Relaxed surfaces of FeS2O15H22 (P-1)

Miller indices refer to the conventional cell with roughly a = 7.0 Å, b = 7.4 Å, c = 13.6 Å, alpha = 86.1°, beta = 85.0°, gamma = 91.8°. A slab's termination, or an adsorbate's site, needn't be the most stable one. Unless it was free, the lattice is the bulk crystal's, which may come from another functional.

A (1-10) slab (4 Fe, 88 H, 60 O and 8 S atoms), relaxed in r2SCAN+rVV10 with the first 74 atoms held:
160
Lattice="9.7949 0 0 1.5842 13.4793 0 0 0 26.2462" pbc="T T F"
O 2.727 11.439 10.847
O 2.981 2.477 10.933
H 7.374 5.178 10.894
H 2.404 1.665 11.013
O 1.135 9.593 10.985
H 8.715 4.465 11.064
O 1.144 0.665 11.157
H 9.3 7.499 11.197
H 2.817 13.167 11.182
H 5.748 3.737 11.271
H 2.768 4.98 11.335
H 1.342 4.459 11.379
O 6.785 8.816 11.525
S 6.292 13.242 11.49
O 7.973 4.855 11.596
O 1.878 5.236 11.618
H 5.937 8.315 11.624
Fe 6.608 10.948 11.607
S 1.78 10.702 11.716
H 3.325 2.655 11.842
O 4.394 7.632 11.763
H 4.576 6.67 11.879
H 7.519 8.293 11.922
H 8.648 6.371 12.041
O 8.953 7.311 12.09
O 10.551 11.633 12.226
O 5.154 5.075 12.299
H 0.708 1.884 12.4
H 4.104 7.926 12.648
H 7.646 3.366 12.679
H 4.479 4.562 12.792
H 9.028 11.098 12.787
O 2.563 10.114 12.857
O 0.679 2.643 13.03
H 5.776 5.412 12.991
H 4.346 10.557 12.984
O 8.099 10.839 13.007
O 7.655 2.561 13.239
O 5.279 10.757 13.216
H 1.613 2.843 13.262
H 9.977 7.988 13.255
O 3.395 3.286 13.389
H 6.725 2.302 13.46
H 1.479 8.839 13.454
H 1.854 5.474 13.598
H 8.107 10.034 13.567
H 5.251 11.516 13.846
O 10.599 8.325 13.947
O 5.202 1.767 14.02
O 6.8 6.089 14.156
H 7.105 7.029 14.205
H 8.234 5.107 14.324
H 1.382 6.73 14.367
H 2.633 10.745 14.404
S 4.178 2.698 14.53
O 1.564 5.768 14.484
Fe 9.145 2.452 14.639
H 9.816 5.085 14.623
O 4.08 8.164 14.628
O 8.968 4.584 14.721
O 7.78 8.545 14.65
S 9.461 0.158 14.756
H 3.19 8.42 14.911
H 4.616 8.941 14.867
H 6.453 5.902 15.049
H 10.005 9.663 14.975
H 3.141 0.233 15.065
O 4.814 12.735 15.09
H 7.038 8.935 15.183
H 3.554 11.735 15.233
O 4.823 3.807 15.262
O 2.977 10.923 15.313
O 3.231 1.961 15.399
H 8.38 8.222 15.352
H 5.488 3.048 7.009
O 1.342 4.361 7.02
H 10.239 4.021 7.143
H 2.366 3.257 7.635
H 1.411 5.122 7.626
O 5.751 2.633 7.836
H 6.721 2.826 7.966
O 2.785 2.446 8.061
O 8.328 3.378 8.163
H 1.972 1.975 8.357
H 7.434 4.957 8.733
O 0.246 1.731 8.767
H 9.529 8.036 8.811
O 2.008 6.201 8.928
H 3.43 5.217 9.041
H 2.414 7.102 9.042
H 7.366 6.473 9.078
H 5.027 5.133 9.211
O 6.875 5.637 9.162
H 7.245 11.09 9.181
S 9.075 2.718 9.281
O 4.189 4.64 9.304
O 8.734 7.96 9.349
Fe 4.323 2.483 9.4
S 4.65 0.184 9.529
O 3.185 8.49 9.543
H 8.497 8.875 9.58
H 1.652 5.971 9.805
H 7.871 0.194 9.915
H 2.419 9.011 9.874
H 4.819 9.697 9.887
O 7.848 10.889 9.91
H 8.539 11.667 9.893
O 9.588 12.708 9.95
O 9.784 3.766 10.055
O 8.095 2.01 10.152
H 0.698 0.861 10.303
O 5.073 10.56 10.255
H 3.538 8.11 10.379
H 4.186 10.981 10.453
H 6.719 2.607 10.573
O 5.774 2.915 10.734
H 10.019 12.53 10.808
H 5.734 0.871 15.438
O 9.979 10.485 15.513
H 9.034 10.794 15.673
H 1.772 2.419 15.793
H 2.42 5.29 15.868
H 5.26 12.539 15.943
O 0.885 2.84 15.991
O 7.658 11.39 16.094
O 5.969 9.634 16.191
O 6.165 0.692 16.296
O 7.905 2.511 16.337
H 7.882 13.206 16.332
H 7.214 1.733 16.353
H 1.139 3.703 16.359
H 3.539 4.39 16.372
H 4.306 7.429 16.441
H 7.256 4.525 16.666
O 2.773 4.91 16.703
S 11.103 13.216 16.717
Fe 1.635 10.917 16.846
O 7.019 5.44 16.897
O 1.769 8.76 16.942
H 10.726 8.267 17.036
S 6.678 10.682 16.965
H 8.508 2.31 17.065
O 8.878 7.763 17.084
H 3.544 6.298 17.204
H 8.387 6.927 17.168
H 2.528 8.183 17.205
O 3.95 7.2 17.319
H 6.224 5.364 17.435
H 8.319 8.443 17.514
O 5.712 11.669 17.479
H 3.986 11.425 17.889
O 7.425 10.022 18.083
O 3.173 10.954 18.185
H 9.032 10.574 18.28
O 10.003 10.767 18.41
H 4.547 8.278 18.62
H 3.592 10.143 18.611
H 5.515 9.379 19.104
O 4.616 9.039 19.226
H 10.265 10.352 19.237

A (1-10) slab (4 Fe, 88 H, 60 O and 8 S atoms), relaxed in r2SCAN+rVV10 with the first 72 atoms held:
160
Lattice="9.7949 0 0 1.5842 13.4793 0 0 0 26.0436" pbc="T T F"
O 2.981 2.477 10.832
H 7.374 5.178 10.793
H 2.404 1.665 10.911
O 1.135 9.593 10.883
H 8.715 4.465 10.962
O 1.144 0.665 11.055
H 9.3 7.499 11.096
H 2.817 13.167 11.08
H 5.748 3.737 11.169
H 2.768 4.98 11.234
H 1.342 4.459 11.278
O 6.785 8.816 11.424
S 6.292 13.242 11.388
O 7.973 4.855 11.495
O 1.878 5.236 11.517
H 5.937 8.315 11.522
Fe 6.608 10.948 11.506
S 1.78 10.702 11.614
H 3.325 2.655 11.74
O 4.394 7.632 11.661
H 4.576 6.67 11.778
H 7.519 8.293 11.821
H 8.648 6.371 11.94
O 8.953 7.311 11.989
O 10.551 11.633 12.124
O 5.154 5.075 12.198
H 0.708 1.884 12.299
H 4.104 7.926 12.547
H 7.646 3.366 12.578
H 4.479 4.562 12.691
H 9.028 11.098 12.685
O 2.563 10.114 12.755
O 0.679 2.643 12.929
H 5.776 5.412 12.89
H 4.346 10.557 12.883
O 8.099 10.839 12.905
O 7.655 2.561 13.138
O 5.279 10.757 13.115
H 1.613 2.843 13.161
H 9.977 7.988 13.154
O 3.395 3.286 13.288
H 6.725 2.302 13.358
H 1.479 8.839 13.353
H 1.854 5.474 13.497
H 8.107 10.034 13.466
H 5.251 11.516 13.744
O 10.599 8.325 13.846
O 5.202 1.767 13.919
O 6.8 6.089 14.055
H 7.105 7.029 14.104
H 8.234 5.107 14.223
H 1.382 6.73 14.266
H 2.633 10.745 14.303
S 4.178 2.698 14.429
O 1.564 5.768 14.382
Fe 9.145 2.452 14.537
H 9.816 5.085 14.521
O 4.08 8.164 14.527
O 7.78 8.545 14.549
O 8.968 4.584 14.62
S 9.461 0.158 14.655
H 3.19 8.42 14.81
H 4.616 8.941 14.766
H 6.453 5.902 14.948
H 10.005 9.663 14.874
H 3.141 0.233 14.963
O 4.814 12.735 14.988
H 7.038 8.935 15.081
H 3.554 11.735 15.132
O 4.823 3.807 15.16
O 2.977 10.923 15.212
H 8.38 8.222 15.251
H 5.399 3.076 6.928
H 4.872 8.791 7.613
O 5.674 2.611 7.723
H 2.5 3.604 7.849
H 6.651 2.816 7.864
O 2.734 2.67 7.982
O 8.162 3.352 8.069
H 1.855 2.248 8.187
O 1.837 5.427 8.427
O 4.909 8.51 8.532
O 0.238 1.827 8.555
H 7.354 4.974 8.642
H 9.343 8.162 8.633
H 1.928 6.314 8.843
H 3.982 8.259 8.775
H 1.14 4.969 8.941
H 3.388 5.04 8.964
H 7.203 6.494 8.974
S 9.04 2.762 9.116
O 6.783 5.625 9.097
H 7.242 11.178 9.103
H 5.007 5.157 9.177
O 8.607 7.972 9.223
Fe 4.347 2.48 9.336
O 4.203 4.623 9.344
S 4.658 0.187 9.425
H 8.293 8.846 9.511
O 2.575 7.791 9.591
H 5.076 9.762 9.598
H 7.898 0.212 9.838
O 9.756 3.873 9.812
O 7.854 10.918 9.806
H 8.558 11.681 9.806
H 1.995 8.515 9.939
O 9.615 12.726 9.859
O 8.191 2.033 10.098
H 0.673 0.854 10.22
O 5.12 10.571 10.175
H 4.195 10.902 10.342
H 3.096 7.573 10.394
H 6.752 2.604 10.52
O 5.804 2.892 10.667
H 10.037 12.536 10.721
O 2.734 11.459 10.764
H 5.716 0.864 15.323
O 3.224 1.941 15.28
O 9.949 10.508 15.377
H 9.001 10.796 15.524
H 2.862 5.827 15.649
H 1.763 2.498 15.701
H 5.285 12.546 15.823
O 0.838 2.829 15.868
O 7.562 11.367 15.946
H 3.963 4.885 16.104
O 6.138 0.674 16.185
H 7.195 1.719 16.238
O 7.9 2.482 16.238
O 5.997 9.527 16.232
H 7.855 13.188 16.205
H 0.882 3.638 16.446
H 7.46 4.554 16.533
O 3.383 5.609 16.452
S 11.095 13.213 16.618
O 1.755 8.777 16.7
Fe 1.612 10.92 16.708
O 7.146 5.428 16.821
H 8.511 2.222 16.941
O 8.97 7.775 16.947
H 10.746 8.243 16.866
S 6.713 10.638 16.928
H 8.55 6.906 17.07
H 2.57 8.36 17.079
H 4.818 8.431 17.103
H 4.03 7.087 17.201
H 1.976 5.141 17.269
H 6.41 5.238 17.411
H 8.399 8.427 17.402
O 1.049 4.89 17.512
O 5.72 11.573 17.488
O 4.121 7.973 17.617
H 4.103 11.152 17.856
O 7.592 10.049 17.975
O 3.224 10.73 18.061
H 3.458 9.796 18.195
H 9.102 10.584 18.18
O 10.079 10.789 18.321
H 1.086 4.609 18.43
H 10.354 10.324 19.116
